Relaxed surfaces of Bi4As3Se (Pm)

Miller indices refer to the conventional cell with roughly a = 7.6 Å, b = 4.2 Å, c = 7.6 Å, beta = 107.8°. A slab's termination, or an adsorbate's site, needn't be the most stable one. Unless it was free, the lattice is the bulk crystal's, which may come from another functional.

A (010) slab with Se2 beyond the crystal's formula (As18Bi24Se8), relaxed in r2SCAN+rVV10:
50
Lattice="7.5854 0 0 -3.1224 14.1861 0 0 0 26.8193" pbc="T T F"
Se 3.237 5.233 7.199
As 0.743 8.7 7.174
Bi 6 7.121 7.32
Bi 3.556 10.576 7.351
Se -1.803 12.171 7.405
Bi 2.159 7.084 8.946
Bi 4.679 3.803 8.995
As 4.515 8.691 9.129
As -0.593 5.325 9.167
Bi -0.168 10.334 9.201
As 2.425 1.433 9.301
As 2.029 12.047 9.261
Bi -2.856 13.919 9.303
Bi 0.774 14.113 11.139
Bi 1.253 3.086 11.232
Se 3.442 4.906 11.235
As 6.076 1.636 11.258
Bi -1.456 6.832 11.432
Bi 3.279 10.576 11.418
Se -2.065 12.308 11.41
As 0.784 8.543 11.466
Bi 7.32 0.121 13.41
As 2.221 1.514 13.41
Bi 5.076 3.287 13.41
As -0.384 5.092 13.41
Bi 2.358 7.053 13.41
As 4.537 8.653 13.41
Bi -0.309 10.296 13.41
As 1.88 12.052 13.41
Bi -1.456 6.832 15.387
As 0.784 8.543 15.353
Bi 3.279 10.576 15.401
Se -2.065 12.308 15.409
As 6.076 1.636 15.561
Bi 1.253 3.086 15.588
Se 3.442 4.906 15.584
Bi 0.774 14.113 15.68
As 2.425 1.433 17.519
Bi -2.856 13.919 17.517
Bi -0.168 10.334 17.618
As 2.029 12.047 17.558
As -0.593 5.325 17.653
As 4.515 8.691 17.69
Bi 4.679 3.803 17.825
Bi 2.159 7.084 17.873
Se -1.803 12.171 19.414
Bi 6 7.121 19.5
Bi 3.556 10.576 19.469
Se 3.237 5.233 19.62
As 0.743 8.7 19.645

A (010) slab with As2Bi2Se2 beyond the crystal's formula (As20Bi26Se8), relaxed in r2SCAN+rVV10:
54
Lattice="7.4358 0 0 2.883 14.4716 0 0 0 26.8193" pbc="T T F"
As 6.251 9.202 7.165
Se 8.783 12.749 7.243
As 1.07 1.791 7.313
Se 3.685 5.624 7.306
Bi 1.419 7.11 7.316
Bi 3.954 10.72 7.371
Bi 6.355 3.436 7.498
Bi 5.187 7.33 9.031
Bi 7.631 10.842 8.953
Bi 10.17 14.313 9.012
As 7.423 5.567 9.14
As 2.466 9.085 9.102
Bi 2.412 3.356 9.198
As 4.82 1.901 9.34
As 4.994 12.607 9.275
As 6.18 9.18 11.343
Bi 3.98 10.838 11.282
Bi 6.367 14.312 11.3
As 1.042 1.942 11.4
Bi 6.05 3.362 11.382
Se 3.642 5.628 11.368
Se 8.684 12.848 11.428
Bi 8.812 7.146 11.455
As 4.682 1.878 13.41
Bi 2.318 3.501 13.41
As 7.409 5.654 13.41
Bi 5.15 7.361 13.41
As 2.412 9.032 13.41
Bi 7.566 10.614 13.41
As 4.983 12.738 13.41
Bi 10.179 14.434 13.41
As 1.042 1.942 15.42
Bi 6.05 3.362 15.437
Bi 8.812 7.146 15.364
Se 8.684 12.848 15.392
Se 3.642 5.628 15.451
As 6.18 9.18 15.476
Bi 3.98 10.838 15.538
Bi 6.367 14.312 15.519
As 4.82 1.901 17.48
As 4.994 12.607 17.544
Bi 2.412 3.356 17.621
As 7.423 5.567 17.679
As 2.466 9.085 17.717
Bi 5.187 7.33 17.789
Bi 10.17 14.313 17.807
Bi 7.631 10.842 17.866
Bi 6.355 3.436 19.322
Bi 3.954 10.72 19.448
As 1.07 1.791 19.506
Se 3.685 5.624 19.514
Bi 1.419 7.11 19.504
Se 8.783 12.749 19.576
As 6.251 9.202 19.655

A (010) slab with AsBi2Se beyond the crystal's formula (As10Bi14Se4), relaxed in r2SCAN+rVV10:
28
Lattice="7.5854 0 0 2.2315 7.093 0 0 0 26.8193" pbc="T T F"
Bi 8.666 3.661 7.223
As 6.055 1.452 7.258
Se 3.512 4.918 7.259
Bi 6.018 7.063 7.702
As 2.12 1.808 9.055
Bi 4.988 3.32 9.088
Bi 7.498 0.062 9.167
As 7.331 4.94 9.304
Bi 3.815 0.033 11.281
As 6.23 1.44 11.38
Se 3.513 4.927 11.415
Bi 8.658 3.497 11.495
As 2.442 1.431 13.41
Bi 4.937 3.452 13.41
As 7.229 5.129 13.41
Bi 2.231 7.041 13.41
Bi 8.658 3.497 15.324
As 6.23 1.44 15.44
Se 3.513 4.927 15.405
Bi 3.815 0.033 15.538
As 7.331 4.94 17.516
Bi 7.498 0.062 17.652
Bi 4.988 3.32 17.731
As 2.12 1.808 17.765
Bi 6.018 7.063 19.117
As 6.055 1.452 19.561
Bi 8.666 3.661 19.597
Se 3.512 4.918 19.56

A (010) slab with As2 beyond the crystal's formula (As20Bi24Se6), relaxed in r2SCAN+rVV10:
50
Lattice="7.4358 0 0 2.883 14.4716 0 0 0 26.8193" pbc="T T F"
As 0.9 1.597 7.152
Se 8.773 12.643 7.236
As 6.436 9.147 7.262
Bi 6.124 14.428 7.287
Bi 4.165 10.686 7.388
Bi 10.099 14.339 8.969
As 4.533 1.565 9.134
Bi 2.173 3.08 9.077
Bi 7.72 10.841 9.06
Bi 5.43 7.468 9.224
As 5.025 12.657 9.186
As 7.497 5.603 9.256
As 2.609 9.23 9.278
Bi 1.468 7.15 11.079
Bi 6.384 3.951 11.256
Se 3.605 5.491 11.26
Bi 3.612 0.111 11.426
As 0.978 2.001 11.404
As 6.183 9.041 11.449
Bi 3.872 10.672 11.411
Se 8.673 12.776 11.455
As 4.738 1.827 13.41
Bi 2.476 3.477 13.41
As 7.357 5.559 13.41
Bi 5.094 7.245 13.41
As 2.439 9.215 13.41
Bi 7.655 10.862 13.41
As 4.991 12.792 13.41
Bi 10.258 14.389 13.41
Bi 3.612 0.111 15.394
As 0.978 2.001 15.416
As 6.183 9.041 15.37
Bi 3.872 10.672 15.409
Se 8.673 12.776 15.364
Bi 6.384 3.951 15.564
Se 3.605 5.491 15.559
Bi 1.468 7.15 15.74
As 2.609 9.23 17.541
As 7.497 5.603 17.564
Bi 5.43 7.468 17.596
As 5.025 12.657 17.633
As 4.533 1.565 17.685
Bi 2.173 3.08 17.742
Bi 7.72 10.841 17.759
Bi 10.099 14.339 17.85
Bi 4.165 10.686 19.431
Bi 6.124 14.428 19.532
As 6.436 9.147 19.557
Se 8.773 12.643 19.583
As 0.9 1.597 19.667

A (010) slab with AsBi4Se3 beyond the crystal's formula (As16Bi24Se8), relaxed in r2SCAN+rVV10:
48
Lattice="7.5854 0 0 -3.1224 14.1861 0 0 0 26.8193" pbc="T T F"
Se 3.125 4.821 7.105
Bi 5.966 7.213 7.213
As 0.708 8.715 7.207
Bi 3.727 10.616 7.459
Se -1.615 12.097 7.46
Bi 0.946 3.393 7.636
Bi 4.776 3.537 9.029
As -0.638 5.276 8.952
Bi 2.086 7.176 9.089
Bi -0.161 10.525 9.121
As 4.537 8.593 9.191
As 2.149 12.099 9.225
Bi 1.467 2.779 10.677
Se 3.425 4.726 11.013
Bi 3.534 0.335 11.155
As 6.041 1.651 11.303
Se -2.064 12.214 11.418
As 1.018 8.399 11.475
Bi 3.064 10.771 11.47
Bi -1.34 6.867 11.554
Bi 7.353 0.112 13.41
As 2.352 1.454 13.41
Bi 5.159 3.296 13.41
As -0.245 5.035 13.41
Bi 2.431 6.98 13.41
As 4.801 8.48 13.41
Bi -0.76 10.837 13.41
As 1.737 12.329 13.41
Bi -1.34 6.867 15.266
As 1.018 8.399 15.345
Bi 3.064 10.771 15.35
Se -2.064 12.214 15.401
As 6.041 1.651 15.516
Bi 3.534 0.335 15.664
Se 3.425 4.726 15.806
Bi 1.467 2.779 16.142
As 4.537 8.593 17.628
As 2.149 12.099 17.594
Bi 2.086 7.176 17.73
Bi -0.161 10.525 17.698
Bi 4.776 3.537 17.79
As -0.638 5.276 17.867
Bi 0.946 3.393 19.183
Bi 3.727 10.616 19.36
Se -1.615 12.097 19.359
Bi 5.966 7.213 19.606
As 0.708 8.715 19.612
Se 3.125 4.821 19.715

A (010) slab with AsBi6Se3 beyond the crystal's formula (As16Bi26Se8), relaxed in r2SCAN+rVV10:
50
Lattice="7.5854 0 0 -3.1224 14.1861 0 0 0 26.8193" pbc="T T F"
Se 3.371 4.848 7.18
Bi 6.023 7.089 7.242
As 0.747 8.648 7.216
Bi 3.738 10.56 7.437
Bi 1.032 3.408 7.519
Se -1.678 12.167 7.517
As -0.529 5.187 9
Bi 7.081 0.558 9.118
Bi 4.799 3.514 9.13
Bi 2.118 7.159 9.136
Bi -0.195 10.465 9.107
As 4.602 8.56 9.171
As 2.172 12.002 9.239
Bi 1.547 2.433 10.366
Bi 3.458 0.094 11.227
Se 3.65 4.943 11.281
As 5.89 1.404 11.43
As 0.962 8.424 11.43
Se -2.031 12.035 11.417
Bi -1.424 6.822 11.529
Bi 3.069 10.603 11.467
As 2.295 1.371 13.41
Bi 4.953 3.525 13.41
As -0.304 5.036 13.41
Bi 2.319 6.981 13.41
As 4.75 8.411 13.41
Bi -0.711 10.627 13.41
As 1.754 12.152 13.41
Bi 4.251 14.12 13.41
Bi -1.424 6.822 15.29
As 5.89 1.404 15.389
As 0.962 8.424 15.389
Bi 3.069 10.603 15.352
Se -2.031 12.035 15.403
Se 3.65 4.943 15.538
Bi 3.458 0.094 15.593
Bi 1.547 2.433 16.453
As 4.602 8.56 17.648
As 2.172 12.002 17.58
Bi 7.081 0.558 17.701
Bi 4.799 3.514 17.689
Bi 2.118 7.159 17.683
Bi -0.195 10.465 17.712
As -0.529 5.187 17.819
Bi 1.032 3.408 19.3
Se -1.678 12.167 19.302
Bi 3.738 10.56 19.382
Se 3.371 4.848 19.639
Bi 6.023 7.089 19.578
As 0.747 8.648 19.604

A (010) slab with Bi4 beyond the crystal's formula (As18Bi28Se6), relaxed in r2SCAN+rVV10:
52
Lattice="8.8868 0 0 0.2529 12.1087 0 0 0 26.8193" pbc="T T F"
Bi 2.443 1.319 7.077
As 6.693 6.531 7.211
Se 2.104 6.404 7.268
Bi 6.317 2.713 7.381
Bi 2.356 9.083 7.473
Bi 6.863 9.247 7.471
Bi 4.817 0.326 8.703
As 3.884 2.936 8.865
Bi 8.831 6.283 9.042
As 8.379 3.187 9.145
Bi 0.37 0.398 9.153
Bi 4.718 6.274 9.179
As 4.471 9.097 9.261
As 8.985 9.287 9.269
As 2.071 0.309 11.354
Se 6.507 0.371 11.411
Bi 2.301 3.134 11.369
Bi 6.752 3.277 11.36
Se 2.126 6.439 11.408
As 6.597 6.384 11.388
Bi 6.991 9.181 11.414
Bi 2.531 9.271 11.407
Bi 0.098 0.208 13.41
Bi 4.586 0.262 13.41
As 4.164 3.315 13.41
As 8.716 3.338 13.41
Bi 4.592 6.281 13.41
Bi 9.006 6.252 13.41
As 4.52 9.416 13.41
As 8.965 9.382 13.41
Se 6.507 0.371 15.408
Se 2.126 6.439 15.412
As 6.597 6.384 15.431
Bi 6.991 9.181 15.405
Bi 2.531 9.271 15.412
As 2.071 0.309 15.465
Bi 2.301 3.134 15.451
Bi 6.752 3.277 15.46
Bi 4.718 6.274 17.64
As 4.471 9.097 17.558
As 8.985 9.287 17.55
Bi 0.37 0.398 17.667
As 8.379 3.187 17.674
Bi 8.831 6.283 17.777
As 3.884 2.936 17.955
Bi 4.817 0.326 18.116
Bi 2.356 9.083 19.347
Bi 6.863 9.247 19.349
Bi 6.317 2.713 19.438
Se 2.104 6.404 19.551
As 6.693 6.531 19.608
Bi 2.443 1.319 19.742
